Relaxed structures from a DFT study of these cases:
- Sn on Zn's site with added H near the interface of amorphous Al2O3 on amorphous InGaZn4O7
- Sn on Zn's site near the interface of amorphous Al2O3 on amorphous InGaZn4O7

They can include metastable forms and reference structures, such as a clean host or a free molecule. Learned potentials proposed many of the starting structures, and made any amorphous part.

A periodic cell (Al52Ga11In11O155SnZn43, charge +2), relaxed in HSE06:
273
Lattice="11 0 0 0 11 0 0 0 25.5228" pbc="T T T"
O 2.192 0.318 0
Al 3.633 1.349 0.021
Zn 3.584 4.382 0.028
Zn 0.568 1.338 0.172
O 5.531 3.89 0.153
O 8.571 7.765 0.185
Al 10.704 4.591 0.32
Zn 2.29 6.947 0.309
Zn 10.538 7.907 0.384
Zn 5.107 8.652 0.369
Ga 6.66 0.509 0.489
In 7.582 5.843 0.632
O 7.016 9.74 0.582
O 3.215 8.831 0.761
Zn 8.63 2.332 1.378
O 3.017 5.611 1.421
O 6.044 7.212 1.427
O 3.975 1.887 1.676
O 10.438 1.581 1.821
O 7.779 4.023 2.039
O 6.888 1.385 2.094
O 10.876 4.497 2.108
O 0.87 7.617 2.079
In 7.752 8.471 2.123
In 5.736 3.215 2.236
Zn 4.478 6.539 2.356
Zn 1.371 5.724 2.539
O 8.725 6.64 2.606
Zn 2.357 8.905 2.576
Zn 10.67 10.929 2.782
Ga 3.066 0.988 3.01
O 9.525 9.381 3.006
O 1.676 10.713 3.021
Zn 0.346 2.823 3.143
O 4.908 4.899 3.3
Zn 10.474 7.682 3.473
In 8.944 4.838 3.62
O 3.803 7.929 3.601
O 6.963 9.584 3.676
O 4.405 0.032 3.824
Zn 6.332 0.654 3.828
O 2.192 2.462 3.795
O 5.542 2.547 4.352
O 1.954 5.486 4.436
Zn 5.244 9.006 4.408
In 3.46 3.897 4.581
Ga 8.648 10.006 4.649
O 10.221 3.45 4.677
O 10.28 0.177 4.808
Zn 5.784 5.754 4.824
O 0.973 8.435 4.819
Zn 1.098 10.402 5.027
O 9.957 6.386 5.084
Zn 2.639 7.318 5.058
O 7.597 5.022 5.281
O 7.664 0.436 5.379
O 6.391 7.385 5.592
Zn 4.24 0.541 5.689
In 0.386 4.873 5.732
Ga 8.166 6.867 5.917
Zn 9.406 1.54 5.96
O 8.917 8.694 5.954
In 6.444 3.24 6.15
O 4.637 4.673 6.062
O 2.389 0.253 6.198
O 4.98 9.745 6.198
In 10.829 8.018 6.521
O 1.753 3.615 6.703
O 3.269 7.68 6.852
Zn 6.556 10.801 6.863
O 5.361 1.475 7.021
Zn 1.479 1.69 7.008
O 8.197 2.515 7.157
Zn 5.32 8.094 7.19
O 0.523 6.212 7.444
Zn 2.847 9.602 7.373
O 10.681 1.461 7.629
O 0.845 9.356 7.65
O 8.655 6.826 7.795
Zn 4.639 5.13 7.947
O 6.197 4.014 8.173
Zn 2.279 6.842 8.252
O 6.689 9.661 8.414
Ga 1.933 3.861 8.541
Zn 4.197 1.221 8.561
Zn 9.68 2.87 8.574
O 5.64 6.745 8.567
Zn 0.062 10.807 8.607
Zn 7.278 5.55 8.722
Zn 6.949 2.327 8.757
O 2.528 2.152 8.912
Zn 10.216 5.735 8.906
O 3.837 10.328 8.917
In 8.275 8.557 8.963
O 3.09 5.145 9.123
O 0.344 4.054 9.431
O 8.746 4.513 9.465
O 9.505 10.078 9.678
O 5.654 1.408 9.929
O 2.385 7.719 9.921
O 8.531 2.026 10.068
Zn 5.657 10.266 10.067
O 1.181 10.997 10.242
O 10.464 7.029 10.435
Zn 5.453 7.291 10.383
O 7.565 7.249 10.493
In 2.845 9.642 10.652
Ga 8.551 0.337 10.773
In 2.14 1.717 10.989
Ga 8.352 3.615 11.14
Zn 3.466 5.088 11.213
Ga 1.167 7.255 11.155
O 4.743 8.858 11.246
O 7.146 10.387 11.331
Ga 5.364 2.439 11.408
O 6.553 3.877 11.396
Zn 0.371 4.395 11.395
Zn 10.852 10.079 11.369
O 3.678 3.177 11.506
O 3.458 0.316 11.828
Sn 8.966 6.92 11.811
O 4.919 6.166 11.939
O 9.531 4.951 11.952
O 0.661 2.646 12.129
O 1.696 5.725 12.077
O 1.141 8.84 12.059
O 9.72 0.373 12.182
O 9.334 8.625 12.729
Zn 6.322 5.235 12.834
O 8.45 2.626 12.886
Zn 4.692 7.881 12.988
Zn 7.637 9.671 13.021
O 5.606 1.614 13.147
Ga 10.171 1.928 13.128
Al 4.089 0.504 13.434
O 7.983 6.271 13.577
Zn 0.05 8.61 13.726
O 2.959 7.516 13.87
Zn 9.597 5.186 13.99
Al 1.973 6.032 14.043
Ga 7.099 2.384 14.13
Zn 4.293 3.208 14.149
O 6.343 8.356 14.084
Zn 1.554 2.653 14.179
O 2.717 4.394 14.231
O 0.143 6.662 14.165
O 3.17 1.623 14.318
O 0.224 1.163 14.359
O 10.518 3.641 14.429
O 6.193 4.049 14.368
O 4.217 9.954 14.352
O 7.187 10.679 14.621
O 1.246 9.61 14.884
Al 7.536 7.377 15.019
Al 2.853 8.88 14.976
Al 5.779 9.784 15.288
Al 0.365 10.991 15.581
O 7.816 1.892 15.769
O 9.078 7.799 15.821
O 1.714 5.956 15.92
O 9.704 10.395 15.941
Al 8.132 0.184 15.997
O 4.305 5.68 16.008
Al 0.108 6.723 16.016
Al 10.774 3.748 16.148
Al 5.868 4.762 16.093
O 4.596 3.232 16.184
Al 2.916 4.447 16.154
O 6.772 6.368 16.194
O 1.494 3.225 16.27
O 10.047 5.392 16.516
O 5.326 0.135 16.578
O 3.183 8.357 16.607
O 6.456 8.891 16.678
O 7.38 4.151 16.998
Al 9.727 8.955 16.982
O 0.86 0.557 17.08
Al 4.839 1.766 17.141
O 0.32 8.165 17.069
O 9.836 2.878 17.274
Al 3.546 6.479 17.448
Al 7.953 2.522 17.55
Al 1.621 1.985 17.565
Al 8.56 5.321 17.569
O 7.747 0.034 17.734
Al 6.434 7.445 17.797
O 3.036 4.736 17.925
Al 1.91 8.616 17.853
O 3.284 1.508 17.95
Al 6.109 10.245 18.001
O 6.169 2.326 18.217
O 5.059 6.511 18.434
O 7.806 6.593 18.537
O 2.436 7.174 18.64
O 9.475 9.434 18.667
O 2.219 10.024 18.819
O 1.093 2.945 18.936
O 5.959 8.797 19.047
O 8.78 1.906 19.117
Al 10.198 3.065 19.131
O 9.191 4.581 19.114
O 5.106 0.12 19.333
Al 8.955 0.147 19.26
Al 3.344 0.308 19.253
Al 2.514 4.189 19.496
Al 5.754 3.099 19.731
O 3.956 3.121 20.095
O 6.476 4.692 20.059
O 1.143 5.29 20.081
Al 5.207 5.922 20.098
O 0.733 8.407 20.12
Al 10.005 8.512 20.065
Al 8.191 5.629 20.162
O 10.678 0.252 20.254
Al 2.034 6.95 20.343
Al 1.185 10.14 20.414
O 9.313 7.016 20.463
O 3.58 5.582 20.637
Al 5.046 8.641 20.567
O 7.757 10.791 20.555
O 2.453 0.41 20.776
Al 6.116 0.348 20.888
O 10.54 3.021 20.957
O 3.317 8.336 20.969
O 5.907 2.072 21.151
O 5.869 7.162 21.185
Al 0.583 4.351 21.429
O 9.537 9.193 21.649
Al 10.756 1.416 21.674
O 5.305 9.977 21.66
Al 4.254 2.64 21.843
O 2.206 3.757 22.041
O 8.392 5.551 22.026
O 1.845 6.641 22.138
Al 9.033 7.3 22.193
Al 8.412 10.481 22.227
O 0.957 10.074 22.342
O 9.242 1.12 22.516
Al 3.297 5.34 22.509
Al 2.36 0.318 22.567
Al 2.986 8.075 22.739
O 3.966 1.148 22.759
O 4.726 4.088 22.81
O 1.079 1.611 22.931
O 6.841 0.329 22.974
O 10.804 4.813 22.964
O 7.642 7.938 23.012
Al 5.984 7.226 23.082
O 4.222 6.837 23.155
Al 8.974 4.582 23.336
O 10.443 7.496 23.273
O 7.571 3.386 23.392
Al 10.624 9.315 23.357
Al 5.073 10.566 23.381
Al 7.906 1.664 23.53
O 3.264 9.853 23.48
Al 0.827 6.358 23.641
Al 1.656 3.265 23.764
O 8.969 9.948 23.893
Al 6.056 4.221 23.988
O 2.295 5.096 24.085
O 5.77 8.875 24.091
O 6.542 5.885 24.209
O 1.942 7.878 24.204
Al 7.709 8.893 24.555
O 3.025 2.734 24.748
Al 2.13 9.575 24.995
O 5.062 0.413 25.075
O 0.404 3.165 25.091
O 9.09 4.75 25.117
O 0.309 9.553 25.067
O 8.025 1.481 25.255
O 0.367 6.156 25.413

A periodic cell (Al52Ga11In11O155SnZn43, charge +1, net moment 1 μB), relaxed in HSE06:
273
Lattice="11 0 0 0 11 0 0 0 25.5228" pbc="T T T"
Al 3.624 1.347 0.012
Zn 3.57 4.383 0.031
O 5.514 3.88 0.148
Zn 0.56 1.339 0.18
O 8.564 7.766 0.174
Al 10.694 4.584 0.321
Zn 2.249 6.97 0.35
Zn 10.521 7.901 0.4
Zn 5.096 8.641 0.372
Ga 6.644 0.501 0.492
O 7.007 9.732 0.578
In 7.58 5.834 0.653
O 3.204 8.842 0.761
Zn 8.616 2.312 1.387
O 3.003 5.609 1.416
O 6.023 7.21 1.421
O 3.962 1.874 1.666
O 10.425 1.561 1.811
O 7.762 3.996 2.035
O 6.872 1.373 2.091
O 10.87 4.479 2.105
O 0.874 7.605 2.073
In 7.745 8.459 2.124
In 5.717 3.205 2.246
Zn 4.47 6.524 2.364
Zn 1.368 5.697 2.557
O 8.68 6.598 2.553
Zn 2.365 8.901 2.592
Zn 10.67 10.91 2.778
Ga 3.064 0.981 3.014
O 9.528 9.353 3
O 1.673 10.705 3.007
Zn 0.334 2.801 3.149
O 4.885 4.883 3.303
Zn 10.498 7.681 3.494
In 8.932 4.821 3.614
O 3.801 7.92 3.604
O 6.969 9.583 3.672
O 4.405 0.015 3.812
Zn 6.332 0.646 3.832
O 2.181 2.449 3.79
O 5.525 2.53 4.356
O 1.943 5.479 4.443
Zn 5.252 8.994 4.41
In 3.437 3.882 4.621
O 10.2 3.413 4.681
Ga 8.654 10.005 4.651
O 10.284 0.17 4.792
Zn 5.777 5.745 4.817
O 0.977 8.436 4.823
O 9.944 6.383 5.039
Zn 1.101 10.405 5.03
Zn 2.635 7.303 5.066
O 7.587 5.009 5.271
O 7.673 0.444 5.366
O 6.391 7.384 5.567
Zn 4.257 0.544 5.68
In 0.366 4.858 5.741
Zn 9.422 1.581 5.921
Ga 8.167 6.858 5.899
O 8.917 8.696 5.961
O 4.648 4.674 6.069
O 2.404 0.255 6.185
In 6.445 3.238 6.15
O 5.003 9.749 6.197
In 10.835 8.03 6.535
O 1.795 3.615 6.685
O 3.279 7.686 6.852
Zn 6.578 10.812 6.865
O 5.37 1.476 7.021
Zn 1.493 1.694 6.993
O 8.199 2.51 7.157
Zn 5.32 8.086 7.173
O 0.533 6.22 7.437
Zn 2.86 9.61 7.369
O 10.694 1.472 7.61
O 0.864 9.375 7.651
O 8.65 6.796 7.77
Zn 4.646 5.13 7.953
O 6.2 4.008 8.186
Zn 2.287 6.845 8.252
O 6.718 9.696 8.428
Ga 1.945 3.864 8.531
Zn 4.207 1.224 8.557
Zn 9.685 2.88 8.554
O 5.644 6.752 8.559
Zn 0.067 10.825 8.6
Zn 7.285 5.548 8.703
Zn 6.959 2.318 8.754
O 2.545 2.16 8.921
Zn 10.225 5.734 8.894
In 8.305 8.56 8.912
O 3.853 10.331 8.915
O 3.098 5.146 9.134
O 0.358 4.053 9.431
O 8.753 4.52 9.47
O 9.518 10.086 9.687
O 5.657 1.414 9.933
O 2.406 7.72 9.927
O 8.549 2.029 10.07
Zn 5.68 10.271 10.069
O 1.192 0.005 10.241
O 10.48 7.031 10.427
Zn 5.47 7.303 10.375
O 7.569 7.277 10.477
In 2.857 9.65 10.644
Ga 8.559 0.339 10.773
In 2.15 1.727 10.987
Ga 8.367 3.62 11.134
Zn 3.477 5.096 11.203
Ga 1.18 7.254 11.151
O 4.755 8.866 11.248
Zn 10.859 10.07 11.347
Ga 5.375 2.441 11.411
O 6.568 3.872 11.411
Zn 0.384 4.401 11.387
O 7.14 10.433 11.366
O 3.693 3.186 11.546
O 3.46 0.322 11.836
Sn 8.968 6.93 11.788
O 4.931 6.172 11.937
O 9.544 4.959 11.95
O 0.672 2.652 12.143
O 1.707 5.732 12.093
O 1.147 8.839 12.059
O 9.734 0.364 12.185
O 9.337 8.62 12.742
Zn 6.338 5.242 12.828
O 8.464 2.631 12.898
Zn 4.699 7.884 12.979
Zn 7.65 9.675 13.025
Ga 10.178 1.919 13.117
O 5.607 1.622 13.163
Al 4.088 0.515 13.439
O 7.989 6.274 13.578
Zn 0.058 8.612 13.721
O 2.973 7.524 13.881
Zn 9.617 5.205 13.972
Al 1.989 6.04 14.05
Ga 7.106 2.393 14.131
Zn 4.293 3.215 14.12
O 6.342 8.359 14.09
Zn 1.551 2.669 14.173
O 2.722 4.401 14.246
O 0.167 6.671 14.197
O 3.164 1.63 14.325
O 0.21 1.188 14.385
O 10.537 3.673 14.44
O 6.197 4.056 14.37
O 4.218 9.966 14.358
O 7.193 10.675 14.633
O 1.25 9.622 14.884
Al 7.538 7.374 15.01
Al 2.857 8.893 14.976
Al 5.78 9.785 15.288
Al 0.366 10.998 15.586
O 7.814 1.895 15.778
O 9.058 7.812 15.834
O 1.751 5.97 15.949
Al 8.133 0.187 16.004
O 4.315 5.679 16.015
Al 0.142 6.721 16.037
O 9.708 10.404 15.952
Al 5.875 4.767 16.086
O 4.593 3.233 16.178
Al 10.782 3.761 16.156
Al 2.938 4.433 16.16
O 6.775 6.374 16.196
O 1.499 3.231 16.281
O 5.324 0.142 16.581
O 10.07 5.408 16.55
O 3.182 8.371 16.61
O 6.426 8.894 16.688
O 7.386 4.16 16.996
Al 9.725 8.957 16.982
O 0.866 0.557 17.088
Al 4.837 1.771 17.136
O 0.322 8.175 17.073
O 9.839 2.887 17.276
Al 3.529 6.478 17.439
Al 7.955 2.533 17.547
Al 1.621 1.989 17.569
Al 8.563 5.333 17.572
O 7.742 0.023 17.738
Al 6.424 7.447 17.796
O 3.046 4.728 17.935
Al 1.913 8.625 17.854
O 3.286 1.512 17.955
Al 6.1 10.245 18.003
O 6.168 2.333 18.213
O 5.043 6.523 18.435
O 7.793 6.594 18.544
O 2.424 7.175 18.636
O 9.476 9.432 18.67
O 2.22 10.027 18.828
O 1.091 2.944 18.943
O 8.778 1.903 19.109
Al 10.195 3.067 19.13
O 9.18 4.58 19.118
O 5.96 8.8 19.057
O 5.104 0.125 19.339
Al 8.949 0.144 19.258
Al 3.343 0.315 19.26
Al 2.512 4.189 19.506
Al 5.748 3.095 19.73
O 3.953 3.112 20.1
O 6.464 4.69 20.056
O 1.133 5.293 20.077
Al 5.197 5.92 20.092
O 0.73 8.409 20.125
Al 10.002 8.51 20.067
Al 8.18 5.63 20.164
O 10.673 0.253 20.254
Al 2.027 6.951 20.342
Al 1.18 10.142 20.419
O 9.311 7.012 20.463
O 3.571 5.574 20.633
Al 5.042 8.635 20.569
O 7.755 10.79 20.555
O 2.448 0.41 20.782
Al 6.115 0.344 20.898
O 10.529 3.022 20.955
O 3.313 8.327 20.969
O 5.908 2.071 21.152
O 5.864 7.154 21.183
Al 0.571 4.355 21.426
O 9.531 9.191 21.647
Al 10.748 1.418 21.673
O 5.298 9.971 21.66
Al 4.256 2.634 21.846
O 2.194 3.757 22.031
O 8.379 5.552 22.024
O 1.839 6.639 22.136
Al 9.028 7.298 22.193
Al 8.409 10.479 22.227
O 0.947 10.076 22.347
O 9.234 1.12 22.515
Al 3.288 5.333 22.508
Al 2.351 0.317 22.575
Al 2.982 8.065 22.742
O 3.962 1.142 22.757
O 4.72 4.085 22.807
O 1.073 1.615 22.923
O 6.833 0.325 22.963
O 10.79 4.815 22.958
O 7.635 7.94 23.005
Al 5.98 7.218 23.084
O 4.218 6.827 23.15
Al 8.96 4.584 23.338
O 10.44 7.493 23.267
O 7.56 3.383 23.389
Al 10.618 9.31 23.363
Al 5.065 10.553 23.381
Al 7.896 1.662 23.53
O 3.257 9.843 23.473
Al 0.824 6.354 23.646
Al 1.648 3.265 23.76
O 8.963 9.946 23.891
Al 6.046 4.219 23.994
O 2.281 5.088 24.075
O 5.76 8.868 24.089
O 6.542 5.88 24.208
O 1.942 7.868 24.209
Al 7.702 8.89 24.555
O 3.021 2.734 24.737
Al 2.121 9.57 24.992
O 5.052 0.406 25.066
O 0.397 3.163 25.083
O 9.081 4.744 25.115
O 0.301 9.539 25.068
O 8.009 1.471 25.251
O 0.352 6.15 25.41
O 2.179 0.321 25.483

A periodic cell (Al52Ga11HIn11O155SnZn43, charge +3), relaxed in r2SCAN:
274
Lattice="11 0 0 0 11 0 0 0 25.5228" pbc="T T T"
O 2.196 0.308 0.047
Al 3.629 1.349 0.038
Zn 3.588 4.353 0.057
Zn 0.554 1.308 0.176
O 5.529 3.886 0.163
Zn 2.4 6.856 0.187
O 8.572 7.77 0.224
Al 10.686 4.586 0.338
Zn 10.551 7.903 0.405
Zn 5.103 8.671 0.389
Ga 6.66 0.515 0.506
In 7.559 5.854 0.632
O 7.011 9.743 0.623
O 3.212 8.796 0.768
Zn 8.628 2.344 1.377
O 3.006 5.596 1.443
O 6.032 7.228 1.463
O 3.958 1.91 1.695
O 10.421 1.577 1.835
O 7.758 4.024 2.031
O 6.891 1.392 2.117
O 10.831 4.494 2.144
O 0.815 7.637 2.1
In 5.717 3.213 2.243
In 7.731 8.489 2.178
Zn 4.461 6.548 2.36
Zn 1.336 5.759 2.505
Zn 2.318 8.888 2.548
O 8.709 6.654 2.666
Zn 10.625 10.922 2.788
Ga 3.038 0.978 2.999
O 1.648 10.705 3.001
Zn 0.339 2.805 3.148
O 9.493 9.383 3.106
O 4.892 4.902 3.309
Zn 10.439 7.67 3.473
In 8.94 4.811 3.596
O 3.781 7.94 3.596
O 4.396 0.021 3.809
Zn 6.342 0.661 3.836
O 2.159 2.436 3.829
O 6.954 9.621 3.767
O 5.499 2.527 4.383
O 1.915 5.492 4.416
Zn 5.168 9.081 4.369
In 3.433 3.899 4.595
O 10.192 3.413 4.712
O 10.282 0.2 4.83
Zn 5.775 5.777 4.794
O 0.969 8.457 4.811
Ga 8.647 10.047 4.751
Zn 2.615 7.304 5.031
Zn 1.107 10.423 4.984
O 9.927 6.443 5.121
O 7.583 4.984 5.269
O 7.671 0.535 5.422
O 6.427 7.382 5.58
Zn 4.258 0.617 5.657
In 0.358 4.879 5.732
Zn 9.429 1.64 5.923
Ga 8.172 6.814 5.915
O 4.632 4.71 6.067
O 2.414 0.236 6.161
In 6.445 3.272 6.159
O 8.889 8.785 6.184
O 4.965 9.765 6.211
In 10.873 8.038 6.525
O 1.746 3.61 6.68
O 3.261 7.663 6.817
Zn 1.513 1.685 6.936
Zn 6.523 10.876 6.86
O 5.332 1.538 7.036
Zn 5.269 8.054 7.096
O 8.276 2.62 7.256
Zn 2.911 9.615 7.333
O 0.52 6.199 7.449
O 10.732 1.371 7.56
O 0.935 9.277 7.744
O 8.616 6.738 7.781
Zn 4.561 5.136 7.947
O 6.172 4.042 8.195
Zn 2.254 6.893 8.253
Ga 1.835 3.872 8.526
O 5.574 6.788 8.536
O 6.719 9.863 8.452
Zn 4.161 1.308 8.567
Zn 9.812 2.728 8.565
In 8.344 8.684 8.636
Zn 0.165 10.786 8.614
Zn 7.163 5.611 8.702
Zn 6.96 2.379 8.788
O 2.459 2.174 8.922
Zn 10.139 5.761 8.882
O 3.784 10.411 8.908
O 3.009 5.136 9.118
O 0.151 4.033 9.347
O 9.504 10.184 9.602
O 5.69 1.418 9.94
O 2.49 7.692 9.943
O 8.47 5.181 10.01
Zn 5.561 10.348 9.993
O 8.596 2.197 10.094
Zn 5.494 7.403 10.339
O 1.131 10.997 10.313
O 10.531 7.049 10.353
O 7.557 7.841 10.495
Ga 8.616 0.432 10.697
In 2.824 9.651 10.665
In 2.138 1.718 11.02
H 7.389 9.392 11.013
Ga 1.206 7.244 11.134
Zn 3.512 5.13 11.178
O 4.784 8.956 11.223
Ga 8.341 3.72 11.283
O 7.227 10.333 11.338
Ga 5.339 2.436 11.437
Zn 0.426 4.396 11.397
Zn 10.797 10.014 11.415
O 3.667 3.206 11.491
O 6.511 3.859 11.451
Sn 8.902 6.821 11.571
O 3.515 0.344 11.794
O 4.968 6.234 11.868
O 1.19 8.831 12.046
O 0.615 2.635 12.095
O 9.691 4.931 12.069
O 1.744 5.716 12.055
O 9.623 0.334 12.23
O 9.432 8.543 12.604
Zn 6.283 5.263 12.849
O 8.425 2.61 12.897
Zn 4.767 7.942 12.964
O 5.622 1.582 13.152
Ga 10.155 1.957 13.159
Zn 8.01 9.764 13.162
Al 4.103 0.497 13.427
O 7.983 6.267 13.469
Zn 0.078 8.531 13.708
O 3.033 7.511 13.85
Zn 9.676 5.266 14.01
Zn 4.3 3.204 14.138
Al 2.051 6.033 14.056
O 6.399 8.398 14.054
Ga 7.086 2.384 14.157
Zn 1.547 2.653 14.196
O 2.721 4.376 14.233
O 0.236 6.627 14.217
O 0.254 1.123 14.302
O 3.161 1.623 14.281
O 4.247 9.951 14.329
O 10.483 3.609 14.442
O 6.189 4.055 14.366
O 7.243 10.723 14.61
O 1.262 9.574 14.848
Al 7.562 7.354 14.936
Al 2.888 8.877 14.959
Al 5.826 9.789 15.253
Al 0.386 10.96 15.545
O 9.085 7.82 15.744
O 7.822 1.919 15.788
O 9.715 10.399 15.926
Al 8.16 0.216 16.021
O 4.335 5.666 15.998
O 1.828 5.981 15.973
Al 5.898 4.78 16.088
O 6.799 6.383 16.147
Al 0.211 6.697 16.063
O 4.586 3.216 16.165
Al 10.762 3.719 16.158
Al 2.964 4.407 16.171
O 1.494 3.222 16.27
O 5.35 0.153 16.546
O 10.096 5.393 16.528
O 3.202 8.379 16.601
O 6.467 8.917 16.673
O 0.886 0.538 17.041
O 7.396 4.169 17.005
Al 9.724 8.94 16.957
Al 4.841 1.765 17.136
O 0.331 8.169 17.069
O 9.834 2.853 17.292
Al 3.531 6.476 17.42
Al 1.62 1.97 17.564
Al 7.945 2.534 17.579
Al 8.586 5.338 17.568
O 7.75 0.061 17.745
Al 6.438 7.458 17.773
Al 1.929 8.636 17.85
O 3.067 4.713 17.938
O 3.288 1.512 17.95
Al 6.107 10.25 17.988
O 6.161 2.343 18.218
O 5.06 6.517 18.409
O 7.817 6.613 18.516
O 2.433 7.176 18.629
O 9.472 9.432 18.65
O 2.222 10.038 18.83
O 1.092 2.927 18.941
O 5.956 8.804 19.043
O 9.2 4.59 19.115
O 8.765 1.92 19.156
Al 10.198 3.065 19.151
O 5.111 0.134 19.326
Al 8.954 0.152 19.269
Al 3.346 0.326 19.267
Al 2.514 4.177 19.502
Al 5.749 3.105 19.74
O 3.948 3.106 20.116
O 6.474 4.702 20.055
O 1.137 5.286 20.073
Al 5.2 5.934 20.081
O 0.726 8.406 20.124
Al 9.996 8.514 20.059
Al 8.186 5.632 20.163
O 10.679 0.255 20.26
Al 2.022 6.952 20.336
Al 1.188 10.138 20.422
O 9.309 7.015 20.467
O 3.577 5.583 20.64
Al 5.038 8.649 20.564
O 7.756 10.783 20.563
O 2.455 0.417 20.794
Al 6.116 0.348 20.881
O 10.539 3.03 20.976
O 3.303 8.345 20.967
O 5.916 2.074 21.162
O 5.859 7.167 21.187
Al 0.577 4.368 21.439
Al 10.75 1.421 21.686
O 9.534 9.192 21.656
O 5.296 9.983 21.665
Al 4.266 2.633 21.86
O 8.38 5.554 22.034
O 2.189 3.772 22.071
O 1.828 6.638 22.142
Al 9.022 7.307 22.198
Al 8.402 10.475 22.24
O 0.962 10.06 22.356
O 9.236 1.118 22.526
Al 3.294 5.347 22.516
Al 2.361 0.316 22.583
Al 2.962 8.092 22.735
O 3.97 1.149 22.785
O 4.72 4.095 22.818
O 6.835 0.326 22.997
O 1.073 1.604 22.959
O 10.799 4.818 22.985
O 7.634 7.943 23.028
Al 5.971 7.24 23.088
O 4.204 6.858 23.169
Al 8.965 4.581 23.34
O 10.421 7.499 23.3
O 7.561 3.388 23.4
Al 10.617 9.321 23.375
Al 5.075 10.571 23.393
Al 7.901 1.666 23.54
O 3.261 9.855 23.503
Al 0.798 6.364 23.649
Al 1.643 3.26 23.782
O 8.964 9.951 23.913
Al 6.049 4.226 23.992
O 2.308 5.117 24.118
O 5.771 8.886 24.117
O 6.518 5.896 24.221
O 1.913 7.89 24.205
Al 7.71 8.893 24.58
O 3.021 2.729 24.755
Al 2.124 9.569 25.02
O 5.059 0.412 25.103
O 0.399 3.156 25.124
O 9.076 4.752 25.128
O 0.299 9.571 25.094
O 8.029 1.483 25.27
O 0.374 6.146 25.44
